Relaxed surfaces of Sr8PtN4 (R-3m)

Miller indices refer to the conventional cell with roughly a = 7.7 Å, c = 21.3 Å. A slab's termination, or an adsorbate's site, needn't be the most stable one. Unless it was free, the lattice is the bulk crystal's, which may come from another functional.

A (0001) slab (8 N, 2 Pt and 16 Sr atoms), relaxed in r2SCAN+rVV10 with the first 9 atoms held:
26
Lattice="7.6437 0 0 -3.8219 6.6197 0 0 0 27.3215" pbc="T T F"
Pt 0 4.413 12.591
Sr 0 2.236 14.73
Sr -1.886 5.502 14.73
Sr 1.886 5.502 14.73
Sr 3.822 2.207 14.791
N 0 0 16.106
N 3.822 0 16.106
N -1.911 3.31 16.106
N 1.911 3.31 16.106
Sr 1.924 1.111 7.786
Sr 5.72 1.111 7.786
Sr 0 4.413 7.804
Sr 3.822 4.398 7.786
N 0 2.183 9.047
N -1.931 5.528 9.047
N 1.931 5.528 9.047
N 3.822 2.207 9.052
Sr 0 0 10.464
Sr -1.882 3.326 10.536
Sr 1.882 3.326 10.536
Sr 0 6.587 10.536
Sr 0 4.413 17.405
Sr 1.989 1.148 17.488
Sr 5.655 1.148 17.488
Sr 3.822 4.323 17.488
Pt 3.822 2.207 19.492

A (0001) slab (16 N, 4 Pt and 32 Sr atoms), relaxed in r2SCAN+rVV10:
52
Lattice="7.6437 0 0 0 13.2393 0 0 0 29.4602" pbc="T T F"
Pt 0 0.046 7.862
Sr 0 11.157 9.846
Sr 1.819 1.068 9.887
Sr 5.825 1.068 9.887
Sr 3.822 4.405 9.924
Sr 1.887 7.722 9.896
Sr 5.757 7.722 9.896
Sr 3.822 11.082 9.938
Sr 0 4.379 9.96
N 3.822 8.817 11.111
N 3.822 2.266 11.177
N 1.927 5.536 11.169
N 5.717 5.536 11.169
N 0 8.774 11.17
N 0 2.221 11.308
N 1.926 12.127 11.262
N 5.718 12.127 11.262
Sr 0 6.593 12.647
Sr 3.822 6.637 12.569
Sr 1.923 9.952 12.616
Sr 5.72 9.952 12.616
Sr 0 13.235 12.628
Sr 3.822 13.234 12.637
Sr 1.895 3.312 12.661
Sr 5.749 3.312 12.661
Pt 0 4.443 14.744
Pt 3.822 11.003 14.717
Sr 0 2.211 16.823
Sr 3.822 2.211 16.832
Sr 1.899 5.494 16.844
Sr 5.745 5.494 16.844
Sr 3.822 8.853 16.813
Sr 1.927 12.133 16.799
Sr 5.717 12.133 16.799
Sr 0 8.809 16.892
N 1.896 3.319 18.198
N 5.747 3.319 18.198
N 3.822 13.225 18.153
N 0 6.629 18.349
N 3.822 6.672 18.29
N 1.895 9.91 18.292
N 5.749 9.91 18.292
N 0 13.18 18.283
Sr 0 4.364 19.522
Sr 0 11.041 19.536
Sr 3.822 11.067 19.5
Sr 2.003 1.138 19.573
Sr 5.641 1.138 19.573
Sr 3.822 4.289 19.614
Sr 1.935 7.724 19.564
Sr 5.709 7.724 19.564
Pt 3.822 2.16 21.598

A (01-12) slab (8 N, 2 Pt and 16 Sr atoms), relaxed in r2SCAN+rVV10 with the first 13 atoms held:
26
Lattice="7.6437 0 0 0 8.3005 0 0 0 24.2601" pbc="T T F"
Sr 1.936 2.391 10.523
Sr 5.708 2.391 10.523
N 0 0.631 10.738
N 3.822 0.631 10.738
Pt 3.822 4.781 10.738
Sr 1.936 7.171 10.954
Sr 5.708 7.171 10.954
Sr 3.822 0.571 13.307
Sr 0 0.608 13.364
N 1.911 7.172 13.542
N 5.733 7.172 13.542
Sr 3.822 5.435 13.72
Sr 0 5.471 13.777
Sr 0 3.888 7.429
Sr 3.822 4.078 7.833
N 1.892 2.416 8.033
N 5.752 2.416 8.033
Sr 3.822 0.747 8.082
Sr 0 0.675 8.173
N 0 5.344 16.194
N 3.822 5.29 16.218
Sr 1.856 7.106 16.191
Sr 5.788 7.106 16.191
Pt 0 1.31 16.35
Sr 1.85 3.74 16.661
Sr 5.794 3.74 16.661

A (01-15) slab (12 N, 3 Pt and 24 Sr atoms), relaxed in r2SCAN+rVV10 with the first 18 atoms held:
39
Lattice="7.6437 0 0 3.8219 13.0822 0 0 0 26.6553" pbc="T T F"
Sr 3.822 12.395 11.257
Sr 7.644 12.404 11.325
N 1.911 0.958 11.841
N 5.733 0.958 11.841
Pt 7.644 7.5 11.841
Sr 3.822 2.604 12.424
Sr 7.644 2.596 12.357
Sr 5.758 9.567 13.059
Sr 9.529 9.567 13.059
N 3.822 11.249 13.619
N 7.644 11.249 13.619
Sr 5.758 12.932 14.179
Sr 9.529 12.932 14.179
Sr 7.644 6.813 14.815
Sr 3.822 6.821 14.882
Pt 3.822 1.917 15.398
N 5.733 8.458 15.398
N 9.555 8.458 15.398
Sr 3.822 5.062 7.793
Sr 7.644 5.138 7.788
N 1.942 6.609 8.488
N 5.701 6.609 8.488
Sr 3.822 8.241 8.652
Sr 7.644 8.237 8.986
Sr 1.924 2.165 9.505
Sr 5.72 2.165 9.505
N 3.822 3.73 9.992
N 7.644 3.714 10.006
Sr 1.898 5.486 10.714
Sr 5.746 5.486 10.714
Sr 7.644 10.017 15.946
Sr 3.822 9.992 16.066
Sr 1.959 3.974 16.716
Sr 5.685 3.974 16.716
N 7.644 5.546 16.953
N 3.822 5.594 16.962
Sr 5.63 7.187 17.791
Sr 9.658 7.187 17.791
Pt 3.822 9.262 18.84
